Relaxed surfaces of CuBHg2Se4 (I-42m)

Miller indices refer to the conventional cell with roughly a = 5.5 Å, c = 11.9 Å. A slab's termination, or an adsorbate's site, needn't be the most stable one. Unless it was free, the lattice is the bulk crystal's, which may come from another functional.

A (102) slab (6 B, 6 Cu, 12 Hg and 24 Se atoms), relaxed in r2SCAN+rVV10:
48
Lattice="5.562 0 0 0 16.0359 0 0 0 24.8086" pbc="T T F"
Se 4.44 1.922 6.827
Se 4.511 9.679 7.203
Se 4.172 6.528 7.366
Se 3.757 14.221 7.587
Hg 5.209 4.169 7.777
Cu 5.258 0.015 7.925
Hg 5.178 12.115 7.934
B 5.271 8.025 8.001
Hg 3.191 1.924 9.088
Hg 2.653 10.134 9.146
Se 1.282 7.896 9.164
Cu 2.88 5.911 9.387
B 2.811 14.172 9.399
Se 1.584 15.849 9.356
Se 1.592 12.464 9.631
Se 1.393 4.053 9.766
Se 4.117 14.134 11.043
Se 4.507 5.865 11.219
B 0.127 4.138 11.422
Cu 5.528 12.153 11.436
Hg 0.047 0.294 11.489
Se 4.308 2.565 11.47
Hg 0.035 8.249 11.641
Se 3.99 10.293 11.601
Se 1.209 4.115 13.207
Hg 2.816 6.159 13.167
Se 1.527 11.843 13.338
Hg 2.828 14.114 13.32
Cu 2.747 2.255 13.373
B 2.908 10.27 13.386
Se 1.726 8.543 13.59
Se 1.336 0.274 13.765
Se 4.174 10.355 15.042
Se 4.373 1.944 15.177
B 0.03 0.236 15.41
Cu 0.099 8.497 15.422
Se 4.365 14.595 15.452
Se 4.063 6.512 15.645
Hg 5.434 4.274 15.663
Hg 0.41 12.485 15.721
B 2.49 6.383 16.808
Hg 2.397 2.293 16.875
Cu 2.477 14.393 16.884
Hg 2.428 10.239 17.032
Se 0.976 0.187 17.222
Se 1.391 7.88 17.442
Se 1.73 4.729 17.606
Se 1.659 12.486 17.981
